Relaxed structures: P6/mmm SrAg5(11-21) on I4/mmm TiH2(101)

2 cells of SrAg5(11-21) on 12 of TiH2(101), with [1-100] along [010]; the film is strained by −2.1% and −2.9% in the plane and +2.7% along its normal. The learned potential PET-MAD placed the film on the substrate, for up to three pairs of terminations. DFT then relaxed up to 6 Å on each side of the interface, with the rest of the substrate held and the rest of the film rigid, and the same atoms of each slab alone.

The interface (50 Ag, 96 H, 10 Sr and 48 Ti atoms), relaxed in r2SCAN+rVV10:
204
Lattice="-4.9794 -8.1862 0 8.9722 -5.4575 0 0 0 35.84" pbc="T T F"
H 4.505 -12.1 7.014
H 0.019 -9.371 7.014
H 3.091 -9.371 7.014
H 6.164 -9.371 7.014
H -1.395 -6.643 7.014
H 1.678 -6.643 7.014
H 4.751 -6.643 7.014
H 7.824 -6.643 7.014
H 0.265 -3.914 7.014
H 3.338 -3.914 7.014
H 6.411 -3.914 7.014
H 1.925 -1.185 7.014
Ti 2.997 -11.183 7.798
Ti -1.489 -8.454 7.798
Ti 1.584 -8.454 7.798
Ti 4.657 -8.454 7.798
Ti -2.902 -5.726 7.798
Ti 0.171 -5.726 7.798
Ti 3.244 -5.726 7.798
Ti 6.317 -5.726 7.798
Ti -1.242 -2.997 7.798
Ti 1.831 -2.997 7.798
Ti 4.904 -2.997 7.798
Ti 0.418 -0.268 7.798
H 1.463 -10.251 8.389
H 4.536 -10.251 8.389
H -3.023 -7.522 8.389
H 0.05 -7.522 8.389
H 3.123 -7.522 8.389
H 6.196 -7.522 8.389
H -1.363 -4.793 8.389
H 1.71 -4.793 8.389
H 4.783 -4.793 8.389
H 7.856 -4.793 8.389
H 0.297 -2.065 8.389
H 3.37 -2.065 8.389
H 2.932 -11.14 9.64
H -1.554 -8.411 9.64
H 1.519 -8.411 9.64
H 4.592 -8.411 9.64
H -2.967 -5.682 9.64
H 0.106 -5.682 9.64
H 3.179 -5.682 9.64
H 6.252 -5.682 9.64
H -1.307 -2.953 9.64
H 1.766 -2.953 9.64
H 4.839 -2.953 9.64
H 0.352 -0.225 9.64
Ti 1.399 -10.203 10.296
Ti 4.472 -10.203 10.296
Ti -3.087 -7.474 10.296
Ti -0.014 -7.474 10.296
Ti 3.058 -7.474 10.296
Ti 6.131 -7.474 10.296
Ti -1.428 -4.746 10.296
Ti 1.645 -4.746 10.296
Ti 4.718 -4.746 10.296
Ti 7.791 -4.746 10.296
Ti 0.232 -2.017 10.296
Ti 3.305 -2.017 10.296
H 4.352 -12.001 10.912
H -0.134 -9.272 10.912
H 2.939 -9.272 10.912
H 6.012 -9.272 10.912
H -1.547 -6.543 10.912
H 1.526 -6.543 10.912
H 4.599 -6.543 10.912
H 7.672 -6.543 10.912
H 0.113 -3.814 10.912
H 3.186 -3.814 10.912
H 6.259 -3.814 10.912
H 1.772 -1.086 10.912
H 2.716 -12.859 12.195
H 1.293 -10.138 12.188
H 4.369 -10.144 12.196
H -3.176 -7.4 12.206
H -0.115 -7.396 12.197
H 2.963 -7.393 12.201
H 6.021 -7.412 12.196
H -1.538 -4.689 12.201
H 1.551 -4.673 12.197
H 4.617 -4.692 12.206
H 3.202 -1.956 12.195
H 0.131 -1.944 12.188
Ti 4.263 -11.931 12.824
Ti -3.305 -9.185 12.818
Ti -0.259 -9.187 12.81
Ti 2.835 -9.189 12.801
Ti 5.887 -9.21 12.823
Ti 7.546 -6.459 12.809
Ti 1.42 -6.449 12.824
Ti 3.089 -3.755 12.825
Ti 6.143 -3.755 12.817
Ti -0.001 -3.749 12.802
Ti -1.65 -6.472 12.855
Ti 4.495 -6.473 12.854
H 2.727 -11.004 13.437
H 1.31 -8.258 13.433
H -1.529 -2.821 13.431
H 1.56 -2.817 13.44
H -4.837 -8.272 13.476
H -1.767 -8.267 13.528
H 4.377 -8.274 13.504
H -3.175 -5.551 13.538
H -0.104 -5.537 13.505
H 2.977 -5.541 13.539
H 6.035 -5.543 13.527
H 4.628 -2.815 13.476
H -3.333 -9.151 14.749
H 2.794 -9.166 14.712
H -0.29 -9.148 14.746
H 7.501 -6.444 14.745
H -0.038 -3.717 14.712
H 6.104 -3.741 14.748
H 4.217 -11.918 14.768
H 5.823 -9.208 14.752
H -1.7 -6.432 14.805
H 1.391 -6.387 14.753
H 4.44 -6.441 14.805
H 3.059 -3.715 14.77
Ti 2.664 -10.98 15.287
Ti 1.259 -8.185 15.287
Ti -1.614 -2.803 15.284
Ti 1.513 -2.765 15.292
Ti -0.369 -10.939 15.371
Ti 4.327 -8.258 15.443
Ti -0.139 -5.495 15.443
Ti 0.082 -0.092 15.371
Ti -1.79 -8.229 15.489
Ti -3.239 -5.513 15.485
Ti 2.915 -5.496 15.487
Ti 5.996 -5.535 15.487
H 2.609 -12.765 16.014
H 1.217 -9.984 16.039
H -3.363 -7.336 16.041
H 4.479 -4.549 16.038
H -0.038 -1.94 16.04
H 3.076 -1.897 16.014
H 2.795 -7.371 16.091
H 5.916 -7.352 16.063
H -0.212 -7.323 16.064
H -1.63 -4.54 16.093
H 4.135 -10.079 16.167
H 1.388 -4.487 16.169
Ag 5.55 -9.047 17.934
Ag -3.371 -8.215 17.916
Ag 3.913 -6.819 17.948
Ag 1.113 -6.24 17.934
Ag -1.617 -5.811 17.946
Ag 5.239 -4.16 17.916
Ag -1.501 -10.171 18.011
Ag 7.838 -4.917 18.011
Sr 1.944 -9.543 18.309
Sr -0.11 -2.809 18.307
Ag 4.87 -11.421 19.259
Ag 2.905 -4.544 19.26
Ag -0.199 -11.055 20.419
Ag 2.343 -7.002 20.424
Ag -2.179 -4.334 20.424
Ag 0.251 -0.212 20.419
Ag 2.455 -11.79 20.507
Ag 4.185 -9.031 20.471
Sr -1.261 -7.684 20.483
Sr 5.741 -6.276 20.482
Ag 0.469 -5.035 20.471
Ag 2.123 -2.229 20.505
Ag 1.672 -9.415 21.705
Ag -0.345 -2.628 21.704
Sr 4.511 -11.165 22.921
Ag -0.804 -9.799 22.921
Ag 6.172 -8.434 22.921
Ag 3.511 -7.755 22.921
Ag 0.853 -7.074 22.921
Ag 7.828 -5.709 22.921
Ag -0.973 -5.024 22.922
Sr 2.514 -4.343 22.921
Ag 6.003 -3.659 22.922
Ag 1.515 -0.933 22.921
Ag -1.594 -7.454 24.15
Ag 5.382 -6.09 24.15
Ag 2.243 -12.563 25.368
Sr 1.219 -9.161 25.403
Ag 4.708 -8.51 25.37
Ag -4.057 -7.792 25.354
Ag 2.918 -6.428 25.354
Ag 0.247 -5.741 25.368
Ag -2.425 -5.106 25.352
Ag 4.551 -3.742 25.352
Sr -0.778 -2.339 25.403
Ag 2.712 -1.688 25.37
Ag 4.12 -10.93 26.619
Ag 2.124 -4.108 26.619
Ag 1.66 -11.234 27.846
Ag 5.953 -9.237 27.809
Ag 3.259 -8.604 27.846
Sr -1.977 -7.219 27.823
Ag 1.464 -6.515 27.808
Sr 4.998 -5.854 27.823
Ag 8.44 -5.15 27.808
Ag -0.337 -4.412 27.846
Ag 3.957 -2.415 27.809
Ag 1.263 -1.782 27.846
Ag 0.721 -8.863 28.873
Ag 7.697 -7.498 28.873

The strained slab of P6/mmm SrAg5(11-21) alone (50 Ag and 10 Sr atoms), relaxed in r2SCAN+rVV10:
60
Lattice="-4.9794 -8.1862 0 8.9722 -5.4575 0 0 0 24" pbc="T T F"
Ag -3.147 -8.227 6.518
Ag 3.829 -6.863 6.516
Ag -1.618 -5.715 6.522
Ag 5.355 -4.352 6.518
Sr 2.02 -9.652 6.619
Sr 0.024 -2.828 6.617
Ag -1.368 -10.268 6.657
Ag 5.609 -8.902 6.658
Ag 1.011 -6.362 6.656
Ag 7.985 -4.996 6.657
Ag 4.907 -11.408 7.774
Ag 2.912 -4.587 7.776
Ag -4.643 -8.382 9.026
Sr -1.193 -7.699 9.033
Ag 2.333 -7.017 9.027
Sr 5.783 -6.334 9.031
Ag -2.173 -4.321 9.029
Ag 4.804 -2.956 9.028
Ag 2.51 -11.774 9.082
Ag 4.129 -9.113 9.083
Ag 0.513 -4.953 9.08
Ag 2.133 -2.29 9.082
Ag 1.643 -9.422 10.262
Ag -0.353 -2.601 10.262
Sr 4.526 -11.176 11.506
Ag -0.788 -9.81 11.506
Ag 6.187 -8.445 11.506
Ag 3.527 -7.766 11.505
Ag 0.868 -7.085 11.506
Ag 7.844 -5.72 11.506
Ag -0.957 -5.035 11.507
Sr 2.53 -4.354 11.506
Ag 6.019 -3.67 11.507
Ag 1.531 -0.944 11.505
Ag -1.578 -7.465 12.735
Ag 5.398 -6.101 12.735
Ag -4.042 -7.803 13.939
Ag 2.934 -6.439 13.939
Ag -2.409 -5.117 13.937
Ag 4.566 -3.753 13.937
Ag 2.259 -12.574 13.953
Sr 1.234 -9.172 13.988
Ag 4.724 -8.521 13.955
Ag 0.263 -5.752 13.953
Sr -0.762 -2.35 13.988
Ag 2.728 -1.699 13.955
Ag 4.136 -10.941 15.204
Ag 2.139 -4.119 15.204
Ag 1.675 -11.245 16.431
Ag 5.969 -9.248 16.393
Ag 3.275 -8.615 16.431
Sr -1.962 -7.23 16.408
Ag 1.479 -6.526 16.393
Sr 5.014 -5.865 16.408
Ag 8.455 -5.161 16.393
Ag -0.321 -4.423 16.431
Ag 3.973 -2.426 16.393
Ag 1.278 -1.793 16.431
Ag 0.737 -8.874 17.458
Ag 7.713 -7.509 17.458

The interface (50 Ag, 96 H, 10 Sr and 48 Ti atoms), relaxed in r2SCAN+rVV10:
204
Lattice="-4.9794 -8.1862 0 8.9722 -5.4575 0 0 0 34.56" pbc="T T F"
H 4.505 -12.1 6.793
H 0.019 -9.371 6.793
H 3.091 -9.371 6.793
H 6.164 -9.371 6.793
H -1.395 -6.643 6.793
H 1.678 -6.643 6.793
H 4.751 -6.643 6.793
H 7.824 -6.643 6.793
H 0.265 -3.914 6.793
H 3.338 -3.914 6.793
H 6.411 -3.914 6.793
H 1.925 -1.185 6.793
Ti 2.997 -11.183 7.578
Ti -1.489 -8.454 7.578
Ti 1.584 -8.454 7.578
Ti 4.657 -8.454 7.578
Ti -2.902 -5.726 7.578
Ti 0.171 -5.726 7.578
Ti 3.244 -5.726 7.578
Ti 6.317 -5.726 7.578
Ti -1.242 -2.997 7.578
Ti 1.831 -2.997 7.578
Ti 4.904 -2.997 7.578
Ti 0.418 -0.268 7.578
H 1.463 -10.251 8.169
H 4.536 -10.251 8.169
H -3.023 -7.522 8.169
H 0.05 -7.522 8.169
H 3.123 -7.522 8.169
H 6.196 -7.522 8.169
H -1.363 -4.793 8.169
H 1.71 -4.793 8.169
H 4.783 -4.793 8.169
H 7.856 -4.793 8.169
H 0.297 -2.065 8.169
H 3.37 -2.065 8.169
H 2.932 -11.14 9.42
H -1.554 -8.411 9.42
H 1.519 -8.411 9.42
H 4.592 -8.411 9.42
H -2.967 -5.682 9.42
H 0.106 -5.682 9.42
H 3.179 -5.682 9.42
H 6.252 -5.682 9.42
H -1.307 -2.953 9.42
H 1.766 -2.953 9.42
H 4.839 -2.953 9.42
H 0.352 -0.225 9.42
Ti 1.399 -10.203 10.075
Ti 4.472 -10.203 10.075
Ti -3.087 -7.474 10.075
Ti -0.014 -7.474 10.075
Ti 3.058 -7.474 10.075
Ti 6.131 -7.474 10.075
Ti -1.428 -4.746 10.075
Ti 1.645 -4.746 10.075
Ti 4.718 -4.746 10.075
Ti 7.791 -4.746 10.075
Ti 0.232 -2.017 10.075
Ti 3.305 -2.017 10.075
H 4.352 -12.001 10.691
H -0.134 -9.272 10.691
H 2.939 -9.272 10.691
H 6.012 -9.272 10.691
H -1.547 -6.543 10.691
H 1.526 -6.543 10.691
H 4.599 -6.543 10.691
H 7.672 -6.543 10.691
H 0.113 -3.814 10.691
H 3.186 -3.814 10.691
H 6.259 -3.814 10.691
H 1.772 -1.086 10.691
H -1.767 -10.119 11.97
H 1.319 -10.141 11.974
H 4.394 -10.132 11.984
H -3.18 -7.403 11.972
H -0.12 -7.411 11.971
H 2.968 -7.405 11.972
H 6.058 -7.415 11.987
H -1.524 -4.662 11.985
H 1.534 -4.666 11.975
H 4.627 -4.679 11.971
H 7.706 -4.69 11.984
H 0.126 -1.951 11.984
Ti 1.183 -11.933 12.595
Ti 4.263 -11.928 12.609
Ti -0.21 -9.21 12.59
Ti 2.848 -9.193 12.597
Ti 5.928 -9.194 12.642
Ti 1.405 -6.469 12.576
Ti 4.52 -6.48 12.588
Ti 7.581 -6.481 12.642
Ti -1.652 -6.445 12.595
Ti -0.009 -3.725 12.628
Ti 3.078 -3.72 12.573
Ti 1.651 -1.011 12.593
H 2.738 -11.001 13.242
H -1.747 -8.272 13.188
H 2.977 -5.541 13.168
H -0.34 -11.006 13.267
H -4.835 -8.267 13.301
H 1.325 -8.267 13.271
H 4.404 -8.278 13.282
H -3.17 -5.532 13.299
H -0.097 -5.53 13.276
H 6.065 -5.547 13.279
H 1.555 -2.813 13.268
H -1.511 -2.808 13.371
H 4.219 -11.889 14.536
H -0.225 -9.193 14.527
H -3.349 -9.145 14.515
H 2.804 -9.137 14.519
H 1.386 -6.462 14.518
H 4.515 -6.467 14.478
H -1.694 -6.431 14.517
H 3.068 -3.694 14.512
H 6.101 -3.719 14.515
H 5.902 -9.158 14.597
H 7.549 -6.453 14.597
H -0.055 -3.686 14.599
Ti -1.761 -8.252 15.019
Ti 2.985 -5.54 15.003
Ti 2.632 -10.928 15.131
Ti -4.863 -8.215 15.233
Ti 1.303 -8.234 15.203
Ti 4.348 -8.242 15.204
Ti -0.162 -5.555 15.195
Ti -3.213 -5.507 15.23
Ti 6.018 -5.497 15.196
Ti 4.603 -2.807 15.195
Ti 1.556 -2.721 15.181
Ti -1.576 -2.755 15.349
H 1.442 -4.593 15.444
H 2.579 -12.736 15.671
H 4.216 -10.048 15.667
H -1.853 -9.974 15.88
H 1.15 -10.034 15.85
H -3.213 -7.363 15.876
H -0.281 -7.383 15.9
H 2.912 -7.236 15.903
H 4.46 -4.691 15.898
H -1.644 -4.63 15.89
H 0.055 -1.831 15.881
H 5.817 -7.252 16.003
Ag 1.567 -4.613 17.363
Ag 3.882 -11.64 17.521
Ag 1.029 -11.651 17.747
Ag 2.595 -9.104 17.749
Ag 5.342 -9.37 17.841
Ag 7.504 -5.783 17.837
Ag 0.681 -7.054 17.903
Ag -1.077 -4.815 17.895
Ag 3.313 -2.694 17.909
Ag 0.523 -2.162 17.884
Sr 4.195 -6.219 18.123
Sr -2.555 -7.707 18.196
Ag 0.245 -9.416 19.244
Ag 7.194 -8.034 19.395
Ag 4.544 -3.646 20.349
Ag 0.088 -0.791 20.347
Ag 2.081 -7.701 20.35
Ag -2.501 -5.051 20.353
Sr 2.935 -11.05 20.531
Ag -2.239 -9.798 20.508
Ag 4.707 -8.415 20.471
Ag -0.55 -7.026 20.503
Ag 6.387 -5.649 20.471
Sr 0.946 -4.228 20.489
Ag -3.061 -7.401 21.683
Ag 3.886 -6.021 21.652
Ag 3.423 -13.212 22.89
Ag 5.08 -10.487 22.89
Sr -0.234 -9.121 22.89
Ag 3.255 -8.437 22.891
Sr 6.741 -7.756 22.89
Ag 1.427 -6.39 22.89
Ag -1.234 -5.711 22.89
Ag 5.742 -4.346 22.89
Ag 3.083 -3.665 22.89
Ag 1.258 -1.615 22.891
Ag 2.637 -10.869 24.128
Ag 0.64 -4.047 24.128
Ag 0.156 -11.195 25.312
Ag 1.788 -8.512 25.313
Sr -3.498 -7.134 25.337
Sr 3.478 -5.77 25.337
Ag -1.84 -4.373 25.312
Ag -0.209 -1.691 25.313
Ag 4.464 -9.156 25.358
Ag -0.041 -6.457 25.361
Ag 6.935 -5.093 25.361
Ag 2.467 -2.334 25.358
Ag -0.605 -8.899 26.623
Ag 6.37 -7.534 26.623
Sr 2.258 -10.639 27.739
Ag 5.654 -10.033 27.746
Ag 1.281 -7.109 27.743
Ag 8.257 -5.744 27.743
Sr 0.261 -3.817 27.739
Ag 3.657 -3.211 27.746
Ag -3.061 -9.117 27.84
Ag 3.915 -7.752 27.84
Ag -1.54 -6.616 27.84
Ag 5.436 -5.252 27.84

The strained slab of P6/mmm SrAg5(11-21) alone (50 Ag and 10 Sr atoms), relaxed in r2SCAN+rVV10:
60
Lattice="-4.9794 -8.1862 0 8.9722 -5.4575 0 0 0 24" pbc="T T F"
Ag 3.586 -11.436 6.545
Ag 1.589 -4.614 6.545
Ag 1.022 -11.664 7.515
Ag 2.609 -9.055 7.514
Sr -2.671 -7.631 7.544
Sr 4.305 -6.266 7.544
Ag -0.974 -4.842 7.516
Ag 0.613 -2.233 7.515
Ag 5.296 -9.695 7.644
Ag 0.831 -6.933 7.644
Ag 7.806 -5.569 7.643
Ag 3.299 -2.874 7.644
Ag 0.186 -9.368 8.808
Ag 7.162 -8.003 8.808
Sr 3.086 -11.131 9.945
Sr 1.089 -4.309 9.947
Ag 2.057 -7.727 10.046
Ag -2.407 -4.962 10.046
Ag 4.569 -3.597 10.046
Ag 0.061 -0.905 10.046
Ag -2.241 -9.717 10.08
Ag 4.734 -8.353 10.081
Ag -0.62 -7.051 10.079
Ag 6.357 -5.686 10.08
Ag -3.093 -7.373 11.261
Ag 3.883 -6.008 11.26
Ag 3.434 -13.209 12.505
Ag 5.091 -10.484 12.505
Sr -0.223 -9.118 12.505
Ag 3.266 -8.434 12.506
Sr 6.753 -7.753 12.505
Ag 1.438 -6.387 12.505
Ag -1.222 -5.708 12.505
Ag 5.754 -4.344 12.505
Ag 3.095 -3.662 12.505
Ag 1.27 -1.612 12.506
Ag 2.648 -10.866 13.743
Ag 0.652 -4.044 13.743
Ag 0.167 -11.192 14.927
Ag 1.799 -8.51 14.928
Ag -1.829 -4.37 14.927
Ag -0.198 -1.688 14.928
Ag 4.475 -9.153 14.973
Sr -3.487 -7.131 14.952
Ag -0.029 -6.454 14.976
Sr 3.489 -5.767 14.952
Ag 6.947 -5.09 14.976
Ag 2.479 -2.331 14.973
Ag -0.594 -8.896 16.238
Ag 6.382 -7.531 16.238
Sr 2.269 -10.636 17.354
Ag 5.665 -10.03 17.361
Ag 1.292 -7.106 17.358
Ag 8.268 -5.742 17.358
Sr 0.273 -3.814 17.354
Ag 3.668 -3.208 17.361
Ag -3.05 -9.114 17.455
Ag 3.926 -7.749 17.455
Ag -1.529 -6.613 17.455
Ag 5.447 -5.249 17.455
